Relaxed structures: P-3m1 HfTe2(0001) on R-3c LaAlO3(0001)

7 cells of HfTe2(0001) on 4 of LaAlO3(0001), with [5-4-10] along [11-20]; the film is strained by +2.0% and +2.0% in the plane and −1.6% along its normal. The learned potential PET-MAD placed the film on the substrate, for up to three pairs of terminations. DFT then relaxed up to 6 Å on each side of the interface, with the rest of the substrate held and the rest of the film rigid, and the same atoms of each slab alone.

The interface (36 Al, 14 Hf, 36 La, 108 O and 28 Te atoms), relaxed in r2SCAN+rVV10:
222
Lattice="-10.6992 0 0 5.3496 -9.2658 0 0 0 46.08" pbc="T T F"
O -0.601 -6.666 6.536
O -3.276 -2.033 6.536
La -2.653 -7.562 6.797
La -5.327 -2.929 6.797
O -3.919 -5.575 6.96
O -6.594 -0.942 6.96
O -6.629 -4.9 7.099
O -9.304 -0.268 7.099
Al -5.383 -5.928 7.977
Al -8.057 -1.295 7.977
Al -0.035 -6.225 8.074
Al -2.71 -1.592 8.074
O -4.107 -7.168 8.935
O 1.235 -7.094 8.93
O 0.151 -4.668 8.872
O -6.782 -2.535 8.935
O -1.44 -2.462 8.93
O -2.523 -0.035 8.872
O -6.658 -6.849 8.96
O -1.473 -6.817 8.997
La -7.983 -4.638 8.954
La -2.711 -4.639 9.04
O -9.333 -2.216 8.96
O -4.148 -2.184 8.997
La -10.658 -0.005 8.954
La -5.385 -0.006 9.04
O -5.099 -4.645 9.209
O -7.773 -0.012 9.209
Al 2.697 -7.733 9.928
Al 0.022 -3.1 9.928
Al -2.703 -7.703 10.12
Al -5.378 -3.07 10.12
O 1.406 -8.623 11.112
O 2.552 -6.178 11.113
O -2.881 -6.119 11.122
O -1.269 -3.99 11.112
O -5.556 -1.486 11.122
O -0.123 -1.545 11.113
O -3.957 -8.585 11.197
O 4.046 -8.4 11.152
O -1.255 -8.259 11.225
La -5.396 -6.215 11.169
La 0.041 -6.147 11.211
O -6.632 -3.952 11.197
O 1.371 -3.767 11.152
O -3.93 -3.626 11.225
La -8.071 -1.582 11.169
La -2.634 -1.514 11.211
Al 5.349 -9.264 12.234
Al -0.013 -9.248 12.243
Al -2.688 -4.616 12.243
Al 2.674 -4.631 12.234
O -5.199 -7.721 13.332
La -2.675 -7.721 13.332
O 0.151 -7.721 13.332
La 2.675 -7.721 13.332
O -6.762 -5.535 13.332
O -1.413 -5.535 13.332
O -4.087 -5.275 13.332
O 1.262 -5.275 13.332
O -7.874 -3.089 13.332
La -5.35 -3.089 13.332
O -2.524 -3.089 13.332
La 0 -3.089 13.332
O -9.437 -0.902 13.332
O -4.087 -0.902 13.332
O -6.762 -0.642 13.332
O -1.413 -0.642 13.332
Al -5.35 -6.177 14.421
Al 0 -6.177 14.421
Al -8.024 -1.544 14.421
Al -2.675 -1.544 14.421
O -1.262 -7.08 15.51
O 4.087 -7.08 15.51
O -3.937 -6.819 15.51
O 1.413 -6.819 15.51
O -5.5 -4.633 15.51
La -2.675 -4.633 15.51
O -0.15 -4.633 15.51
La 2.675 -4.633 15.51
O -3.937 -2.447 15.51
O 1.413 -2.447 15.51
O -6.612 -2.186 15.51
O -1.262 -2.186 15.51
O -8.175 0 15.51
La -5.35 0 15.51
O -2.825 0 15.51
La 0 0 15.51
Al -2.675 -7.721 16.598
Al 2.675 -7.721 16.598
Al -5.35 -3.089 16.598
Al 0 -3.089 16.598
O -1.413 -8.624 17.687
O 3.937 -8.624 17.687
O -4.087 -8.363 17.687
O 1.262 -8.363 17.687
La -5.35 -6.177 17.687
O -2.524 -6.177 17.687
La 0 -6.177 17.687
O 2.825 -6.177 17.687
O -4.087 -3.991 17.687
O 1.262 -3.991 17.687
O -6.762 -3.73 17.687
O -1.413 -3.73 17.687
La -8.024 -1.544 17.687
O -5.199 -1.544 17.687
La -2.675 -1.544 17.687
O 0.151 -1.544 17.687
Al -2.675 -4.633 18.776
Al 2.675 -4.633 18.776
Al -5.35 0 18.776
Al 0 0 18.776
O -5.5 -7.721 19.865
La -2.675 -7.721 19.865
O -0.15 -7.721 19.865
La 2.675 -7.721 19.865
O -3.937 -5.535 19.865
O 1.413 -5.535 19.865
O -6.612 -5.275 19.865
O -1.262 -5.275 19.865
O -8.175 -3.089 19.865
La -5.35 -3.089 19.865
O -2.825 -3.089 19.865
La 0 -3.089 19.865
O -6.612 -0.902 19.865
O -1.262 -0.902 19.865
O -9.287 -0.642 19.865
O -3.937 -0.642 19.865
Al -5.351 -6.178 20.968
Al 0.012 -6.197 20.963
Al -2.661 -1.563 20.962
Al -8.026 -1.548 20.97
La -5.305 -9.232 22.031
O 1.255 -7.195 21.975
O 3.948 -6.849 22.005
La -2.707 -4.66 22.001
La -7.982 -4.596 22.032
O -1.417 -2.566 21.976
O 1.282 -2.235 22.011
La -5.388 -0.028 21.994
O -4.054 -7.043 22.062
O -1.419 -6.817 22.086
O 0.21 -4.699 22.098
O -5.222 -4.629 22.091
O -6.722 -2.405 22.059
O -4.088 -2.181 22.101
O -2.456 -0.059 22.077
O -7.914 -0.002 22.089
Al 2.701 -7.743 23.08
Al 0.029 -3.11 23.102
Al -2.703 -7.714 23.268
Al -5.373 -3.077 23.277
O 2.409 -6.175 24
O -0.249 -1.519 23.975
O 1.465 -8.662 24.183
O -1.242 -8.363 24.237
La 0.02 -6.174 24.193
O -6.72 -3.966 24.227
O -1.204 -3.996 24.22
La -2.633 -1.549 24.183
O -4.041 -8.598 24.256
O 4.118 -8.263 24.264
La -5.371 -6.17 24.258
O -2.812 -6.145 24.349
O -3.911 -3.728 24.28
O 1.442 -3.642 24.289
La -8.07 -1.54 24.268
O -5.511 -1.522 24.372
Al 0.023 -9.204 25.113
Al -2.632 -4.58 25.144
Al 2.698 -4.872 25.211
Al 0.007 -0.255 25.224
O -6.747 -5.874 26.098
O -9.47 -1.276 26.128
O 1.243 -5.282 26.231
O -1.491 -0.625 26.197
La 2.648 -7.818 26.394
La 0.016 -3.268 26.538
O 0.5 -8.602 26.628
O -2.093 -4.125 26.692
Te -3.533 -8.48 29.39
Te -0.448 -5.844 29.396
Te -4.272 -4.483 29.382
Te -8.093 -3.189 29.389
Te -5.035 -0.519 29.423
Te -1.229 -1.828 29.468
Te 3.403 -7.133 29.551
Hf -2.76 -6.245 31.091
Hf 0.307 -3.657 31.137
Hf -3.535 -2.301 31.135
Hf -7.324 -0.945 31.092
Hf 4.949 -8.939 31.206
Hf 1.037 -7.617 31.169
Hf -6.528 -4.887 31.166
Te -1.252 -8.02 32.844
Te -1.986 -4.066 32.843
Te -5.019 -6.686 32.858
Te 1.849 -5.38 32.851
Te -5.818 -2.707 32.866
Te -9.583 -1.444 32.859
Te -2.739 -0.1 32.861
Te -3.507 -8.473 36.126
Te 3.371 -7.149 36.126
Te -0.45 -5.825 36.126
Te -4.272 -4.502 36.126
Te -8.093 -3.178 36.126
Te -1.215 -1.854 36.126
Te -5.036 -0.53 36.126
Hf 4.891 -8.911 37.835
Hf 1.07 -7.587 37.835
Hf -2.751 -6.264 37.835
Hf -6.572 -4.94 37.835
Hf 0.306 -3.616 37.835
Hf -3.515 -2.293 37.835
Hf -7.336 -0.969 37.835
Te -1.217 -8.033 39.55
Te -5.038 -6.71 39.55
Te 1.84 -5.386 39.55
Te -1.981 -4.062 39.55
Te -5.802 -2.739 39.55
Te -9.623 -1.415 39.55
Te -2.745 -0.091 39.55

The strained slab of P-3m1 HfTe2(0001) alone (14 Hf and 28 Te atoms), relaxed in r2SCAN+rVV10:
42
Lattice="-10.6992 0 0 5.3496 -9.2658 0 0 0 24" pbc="T T F"
Te -3.515 -8.474 6.928
Te 3.363 -7.15 6.928
Te -0.457 -5.827 6.927
Te -4.277 -4.5 6.927
Te -8.099 -3.178 6.927
Te -1.221 -1.854 6.927
Te -5.043 -0.53 6.928
Hf 4.897 -8.921 8.644
Hf 1.071 -7.596 8.645
Hf -2.752 -6.27 8.643
Hf -6.569 -4.948 8.64
Hf 0.309 -3.628 8.643
Hf -3.511 -2.297 8.646
Hf -7.332 -0.977 8.643
Te -5.806 -2.732 10.35
Te -1.221 -8.026 10.351
Te -5.042 -6.704 10.352
Te 1.838 -5.381 10.351
Te -1.984 -4.056 10.35
Te -9.626 -1.411 10.35
Te -2.748 -0.085 10.354
Te -3.507 -8.473 13.649
Te 3.371 -7.15 13.649
Te -0.45 -5.826 13.649
Te -4.271 -4.502 13.649
Te -8.093 -3.179 13.649
Te -1.215 -1.855 13.649
Te -5.036 -0.531 13.649
Hf 4.892 -8.912 15.358
Hf 1.071 -7.588 15.358
Hf -2.751 -6.264 15.358
Hf -6.572 -4.941 15.358
Hf 0.306 -3.617 15.358
Hf -3.515 -2.293 15.358
Hf -7.336 -0.97 15.358
Te -1.217 -8.034 17.073
Te -5.038 -6.71 17.073
Te 1.84 -5.387 17.073
Te -1.981 -4.063 17.073
Te -5.802 -2.739 17.073
Te -9.623 -1.416 17.073
Te -2.745 -0.092 17.073
